Relaxed point defects in Sc9Co3Sn4 (Pm-3m)

Each is one defect in a periodic cell, named by the atoms that it adds and removes. Nearby atoms may have rearranged, and its site needn't be the most stable one. Unless it was free, the lattice is the bulk crystal's, which may come from another functional.

One Sc vacancy (Co9Sc26Sn12, net moment 0.3 μB), relaxed in r2SCAN:
47
Lattice="6.8685 0 -6.8685 0 -6.8685 6.8685 -13.737 -13.737 6.8685" pbc="T T T"
Sc 5.167 -1.702 -5.159
Sn 3.475 -3.393 -3.393
Co 3.434 0 -3.434
Sc -1.781 -8.65 -1.781
Sc 1.782 -5.086 -1.793
Sc 5.167 -5.159 -1.702
Sc 1.709 -1.702 -1.702
Co -3.471 -10.339 0.002
Sn -3.434 -6.869 0
Sc 0 -6.868 0
Sn 3.373 -6.878 -0.01
Sn -0.01 -3.495 -0.01
Co 3.434 -3.434 0
Sc -5.154 -12.022 1.715
Sc -1.758 -11.957 1.78
Sc 1.782 -8.662 1.782
Sc -5.088 -8.626 1.78
Sc -1.78 -8.649 1.758
Sc -1.793 -5.086 1.782
Sc 1.764 -5.105 1.764
Co -3.471 -13.735 3.398
Co -6.866 -10.339 3.398
Sn -3.434 -10.303 3.434
Sn -6.869 -6.869 3.434
Sn -0.01 -6.878 3.373
Co 0 -3.434 3.434
Sn -6.859 -13.728 3.495
Co -0.002 -10.266 3.471
Co -3.398 -6.871 3.471
Sc -8.632 -15.501 5.105
Sc -5.075 -15.519 5.086
Sc -5.088 -11.957 5.111
Sc -1.78 -11.979 5.088
Sc -8.651 -11.944 5.086
Sc -5.111 -8.649 5.088
Sc -1.715 -8.583 5.154
Sn -6.859 -17.11 6.878
Sn -10.242 -13.728 6.878
Sc -6.869 -13.737 6.868
Sn -6.869 -10.303 6.869
Co -3.398 -10.266 6.866
Sc -8.578 -18.904 8.57
Sc -12.035 -15.447 8.57
Sc -5.087 -11.956 8.65
Sc -8.651 -15.519 8.662
Sn -10.344 -17.212 10.262
Sc -12.035 -18.904 12.028
